Relaxed structures: Pnma TiSi(001) on Pnnm FeP2(010)

4 cells of TiSi(001) on 7 of FeP2(010), with [1-10] along [10-2]; the film is strained by +0.9% and −1.9% in the plane and +0.4% along its normal. The learned potential PET-MAD placed the film on the substrate, for up to three pairs of terminations. DFT then relaxed up to 6 Å on each side of the interface, with the rest of the substrate held and the rest of the film rigid, and the same atoms of each slab alone.

The interface (56 Fe, 112 P, 40 Si and 40 Ti atoms), relaxed in r2SCAN+rVV10:
248
Lattice="-5.4215 4.9182 0 -8.1323 -9.8365 0 0 0 48" pbc="T T F"
P -10.842 -5.731 7.201
P -8.131 -5.731 7.201
P -5.42 -5.731 7.201
P -8.131 -0.813 7.201
P -5.42 -0.813 7.201
P -2.709 -0.813 7.201
P -5.42 4.105 7.201
Fe -9.489 -7.296 8.036
Fe -6.778 -7.296 8.036
Fe -9.489 -2.378 8.036
Fe -6.778 -2.378 8.036
Fe -4.067 -2.378 8.036
Fe -6.778 2.54 8.036
Fe -4.067 2.54 8.036
P -8.132 -8.938 8.648
P -10.842 -4.019 8.648
P -8.132 -4.019 8.648
P -5.421 -4.019 8.648
P -8.132 0.899 8.648
P -5.421 0.899 8.648
P -2.71 0.899 8.648
P -9.488 -6.527 10.019
P -6.777 -6.527 10.019
P -9.488 -1.609 10.019
P -6.777 -1.609 10.019
P -4.066 -1.609 10.019
P -1.356 -1.609 10.019
P -4.066 3.309 10.019
Fe -8.132 -9.831 10.734
Fe -10.842 -4.913 10.734
Fe -8.132 -4.913 10.734
Fe -5.421 -4.913 10.734
Fe -8.132 0.005 10.734
Fe -5.421 0.005 10.734
Fe -2.71 0.005 10.734
P -9.487 -8.23 11.463
P -12.197 -3.312 11.463
P -9.487 -3.312 11.463
P -6.776 -3.312 11.463
P -4.065 -3.312 11.463
P -6.776 1.606 11.463
P -4.065 1.606 11.463
P -10.843 -5.758 12.79
P -8.132 -5.758 12.79
P -5.421 -5.758 12.79
P -8.132 -0.84 12.79
P -5.421 -0.84 12.79
P -2.711 -0.84 12.79
P -5.421 4.078 12.79
Fe -9.488 -7.377 13.524
Fe -6.777 -7.377 13.524
Fe -9.488 -2.459 13.524
Fe -6.777 -2.459 13.524
Fe -4.066 -2.459 13.524
Fe -6.777 2.459 13.524
Fe -4.066 2.459 13.524
P -8.132 -8.996 14.259
P -10.843 -4.078 14.259
P -8.132 -4.078 14.259
P -5.421 -4.078 14.259
P -8.132 0.84 14.259
P -5.421 0.84 14.259
P -2.711 0.84 14.259
P -9.488 -6.537 15.6
P -6.777 -6.537 15.6
P -9.488 -1.619 15.6
P -6.777 -1.619 15.6
P -4.066 -1.619 15.6
P -1.355 -1.619 15.6
P -4.066 3.299 15.6
Fe -10.843 -4.918 16.335
Fe -8.132 -4.918 16.335
Fe -5.421 -4.918 16.335
Fe -8.132 0 16.335
Fe -5.421 0 16.335
Fe -2.711 0 16.335
Fe 0 0 16.335
P -9.488 -8.217 17.069
P -12.198 -3.299 17.069
P -9.488 -3.299 17.069
P -6.777 -3.299 17.069
P -4.066 -3.299 17.069
P -6.777 1.619 17.069
P -4.066 1.619 17.069
P -10.843 -5.758 18.411
P -8.132 -5.758 18.411
P -5.421 -5.758 18.411
P -8.132 -0.84 18.411
P -5.421 -0.84 18.411
P -2.711 -0.84 18.411
P -5.421 4.078 18.411
Fe -9.488 -7.377 19.145
Fe -6.777 -7.377 19.145
Fe -9.488 -2.459 19.145
Fe -6.777 -2.459 19.145
Fe -4.066 -2.459 19.145
Fe -6.777 2.459 19.145
Fe -4.066 2.459 19.145
P -8.132 -8.996 19.88
P -10.843 -4.078 19.88
P -8.132 -4.078 19.88
P -5.421 -4.078 19.88
P -8.132 0.84 19.88
P -5.421 0.84 19.88
P -2.711 0.84 19.88
P -9.488 -6.537 21.221
P -6.777 -6.537 21.221
P -9.488 -1.619 21.221
P -6.777 -1.619 21.221
P -4.066 -1.619 21.221
P -1.355 -1.619 21.221
P -4.066 3.299 21.221
Fe -10.843 -4.918 21.956
Fe -8.132 -4.918 21.956
Fe -5.421 -4.918 21.956
Fe -8.132 0 21.956
Fe -5.421 0 21.956
Fe -2.711 0 21.956
Fe 0 0 21.956
P -9.488 -8.217 22.691
P -12.198 -3.299 22.691
P -9.488 -3.299 22.691
P -6.777 -3.299 22.691
P -4.066 -3.299 22.691
P -6.777 1.619 22.691
P -4.066 1.619 22.691
P -10.825 -5.764 24.006
P -8.111 -5.759 24.049
P -5.406 -5.777 24.019
P -5.44 -0.853 24.019
P -2.726 -0.854 24.022
P -5.422 4.059 23.995
P -8.133 -0.839 24.075
Fe -9.468 -7.378 24.741
Fe -6.758 -7.388 24.745
Fe -4.05 2.464 24.72
Fe -9.473 -2.478 24.814
Fe -6.788 -2.464 24.81
Fe -4.083 -2.457 24.782
Fe -6.792 2.457 24.76
P -8.112 -9.003 25.445
P -10.814 -4.095 25.492
P -5.431 -4.1 25.485
P -5.442 0.849 25.457
P -2.699 0.852 25.469
P -8.106 -4.085 25.567
P -8.154 0.864 25.559
P -4.018 3.361 26.719
P -6.744 -6.565 26.798
P -9.446 -6.531 26.8
P -4.133 -1.51 26.834
P -1.339 -1.544 26.767
P -9.449 -1.585 26.981
P -6.801 -1.521 26.969
Fe -13.504 -4.919 27.419
Fe -10.814 -4.963 27.546
Fe -5.468 -4.951 27.517
Fe -2.669 0.032 27.501
Fe -5.415 0.103 27.491
Fe -8.09 -4.944 27.66
Fe -8.225 0.115 27.677
P -4.124 1.668 28.021
P -9.373 -8.238 28.174
P -12.123 -3.348 28.195
P -4.31 -3.224 28.237
P -9.464 -3.434 28.443
P -6.645 -3.276 28.4
P -6.847 1.845 28.385
Si -10.164 -6.11 29.682
Si -6.572 -5.261 29.716
Ti -9.707 -1.394 29.754
Ti -6.311 -0.2 29.857
Si -8.523 0.871 29.96
Ti -2.924 1.282 30.031
Si -5.161 2.348 29.966
Ti -7.917 -7.382 30.056
Ti -5.344 -3.174 30.75
Si -4.135 -0.88 30.899
Ti -8.741 -4.394 30.966
Si -11.057 -3.289 30.981
Si -7.61 -2.087 30.979
Ti -1.897 -2.013 31.029
Si -0.811 0.323 30.953
Ti -12.117 -5.589 31.14
Ti -9.735 -7.141 32.274
Ti -6.343 -5.937 32.274
Ti -8.314 0.153 32.34
Ti -4.947 1.382 32.305
Si -9.508 -2.156 32.382
Si -6.033 -0.964 32.392
Si -2.68 0.291 32.441
Si -7.477 -8.286 32.475
Si -8.477 -5.198 33.428
Si -5.076 -3.976 33.388
Si -7.094 2.145 33.445
Si -11.849 -6.459 33.482
Ti -7.354 -2.88 33.527
Ti -3.93 -1.658 33.545
Ti -10.744 -4.1 33.558
Ti -0.555 -0.429 33.565
Ti -7.71 -7.465 34.844
Ti -9.739 -1.332 34.809
Ti -6.35 -0.118 34.811
Ti -2.965 1.119 34.84
Si -9.972 -6.379 34.903
Si -6.584 -5.149 34.903
Si -8.617 0.998 34.903
Si -5.228 2.228 34.903
Ti -12.113 -5.647 36.045
Ti -8.724 -4.417 36.045
Si -10.988 -3.306 35.96
Ti -5.336 -3.188 36.045
Si -7.6 -2.076 35.96
Ti -1.947 -1.958 36.045
Si -4.211 -0.847 35.96
Si -0.823 0.383 35.96
Ti -9.711 -7.195 37.328
Ti -6.322 -5.966 37.328
Ti -8.355 0.182 37.328
Ti -4.967 1.412 37.328
Si -7.447 -8.295 37.378
Si -9.481 -2.148 37.378
Si -6.092 -0.918 37.378
Si -2.704 0.312 37.378
Si -8.459 -5.238 38.464
Ti -10.723 -4.127 38.5
Si -5.071 -4.009 38.464
Ti -7.335 -2.897 38.5
Ti -3.946 -1.668 38.5
Ti -0.558 -0.438 38.5
Si -7.104 2.139 38.464
Si -3.715 3.369 38.464
Ti -7.708 -7.516 39.777
Ti -9.742 -1.369 39.777
Ti -6.353 -0.139 39.777
Ti -2.965 1.091 39.777
Si -9.967 -6.397 40.023
Si -6.579 -5.168 40.023
Si -8.612 0.98 40.023
Si -5.224 2.21 40.023
Ti -12.175 -5.455 40.856
Ti -8.786 -4.226 40.856
Ti -5.398 -2.996 40.856
Ti -2.009 -1.766 40.856
Si -11.025 -3.237 40.956
Si -7.636 -2.007 40.956
Si -4.248 -0.778 40.956
Si -0.86 0.452 40.956

The strained slab of Pnma TiSi(001) alone (40 Si and 40 Ti atoms), relaxed in r2SCAN+rVV10:
80
Lattice="-5.4215 4.9182 0 -8.1323 -9.8365 0 0 0 25.6" pbc="T T F"
Si -9.97 -6.272 7.223
Si -6.582 -5.043 7.223
Si -3.193 -3.813 7.223
Si -5.226 2.335 7.223
Ti -7.729 -7.255 7.334
Ti -9.762 -1.107 7.334
Ti -6.374 0.123 7.334
Ti -2.985 1.352 7.333
Si -10.949 -3.261 8.178
Si -7.561 -2.032 8.178
Si -4.172 -0.802 8.178
Si -0.784 0.427 8.178
Ti -12.065 -5.66 8.449
Ti -8.677 -4.43 8.449
Ti -5.288 -3.201 8.449
Ti -1.899 -1.971 8.449
Si -7.398 -8.278 9.74
Ti -9.669 -7.167 9.707
Ti -6.28 -5.938 9.707
Si -9.431 -2.13 9.74
Si -6.043 -0.901 9.74
Ti -8.314 0.21 9.707
Si -2.655 0.329 9.74
Ti -4.925 1.44 9.707
Si -11.809 -6.426 10.848
Si -8.421 -5.197 10.848
Si -5.032 -3.967 10.848
Si -7.065 2.181 10.848
Ti -10.683 -4.084 10.874
Ti -7.294 -2.855 10.874
Ti -3.906 -1.625 10.874
Ti -0.517 -0.396 10.874
Ti -7.661 -7.471 12.179
Ti -9.694 -1.323 12.179
Ti -6.306 -0.093 12.179
Ti -2.917 1.136 12.179
Si -9.928 -6.36 12.271
Si -6.539 -5.13 12.271
Si -8.572 1.018 12.271
Si -5.184 2.247 12.271
Si -10.944 -3.286 13.328
Si -7.555 -2.057 13.328
Si -4.167 -0.827 13.328
Si -0.778 0.402 13.328
Ti -12.068 -5.628 13.413
Ti -8.68 -4.398 13.413
Ti -5.291 -3.169 13.413
Ti -1.903 -1.939 13.413
Si -7.403 -8.276 14.746
Ti -9.666 -7.176 14.695
Ti -6.278 -5.946 14.695
Si -9.436 -2.128 14.746
Si -6.048 -0.899 14.746
Ti -8.311 0.201 14.695
Si -2.659 0.331 14.746
Ti -4.922 1.431 14.695
Si -11.803 -6.449 15.832
Si -8.415 -5.219 15.832
Si -5.026 -3.99 15.832
Si -7.059 2.158 15.832
Ti -10.679 -4.108 15.868
Ti -7.29 -2.878 15.868
Ti -3.902 -1.649 15.868
Ti -0.513 -0.419 15.868
Ti -7.664 -7.497 17.145
Ti -9.697 -1.349 17.145
Ti -6.309 -0.12 17.145
Ti -2.92 1.11 17.145
Si -9.923 -6.378 17.391
Si -6.535 -5.148 17.391
Si -8.568 0.999 17.391
Si -5.179 2.229 17.391
Ti -12.13 -5.436 18.224
Ti -8.742 -4.206 18.224
Ti -5.353 -2.977 18.224
Ti -1.965 -1.747 18.224
Si -10.981 -3.218 18.324
Si -7.592 -1.988 18.324
Si -4.204 -0.759 18.324
Si -0.815 0.471 18.324
